Relaxed structures from a DFT study of a free-standing (110) film of 10 cation layers cut from zinc blende (F-43m) AlN; indexed on a 4.4 × 4.4 × 4.4 Å cell, bare

They can include metastable forms, forms that only their symmetry keeps from distorting, and reference structures, such as a clean host or a free molecule. Many lattices were held, and may come from another functional. Learned potentials proposed many of the starting structures, and made any amorphous part.

A film (10 Al and 10 N atoms), relaxed in r2SCAN+rVV10:
20
Lattice="3.0847 0 0 0 4.3624 0 0 0 27.9" pbc="T T F"
N 1.55 3.279 7.024
Al 0.008 4.148 7.199
N 0.008 1.07 8.543
Al 1.55 2.146 8.502
N 1.55 3.233 10.089
Al 0.008 4.327 10.106
N 0.008 1.058 11.638
Al 1.55 2.149 11.632
N 1.55 3.238 13.178
Al 0.008 4.329 13.18
N 0.008 1.057 14.722
Al 1.55 2.147 14.72
N 1.55 3.239 16.262
Al 0.008 4.331 16.268
N 0.008 1.052 17.811
Al 1.55 2.145 17.794
N 1.55 3.252 19.357
Al 0.008 4.327 19.398
Al 1.55 1.967 20.701
N 0.007 1.098 20.876
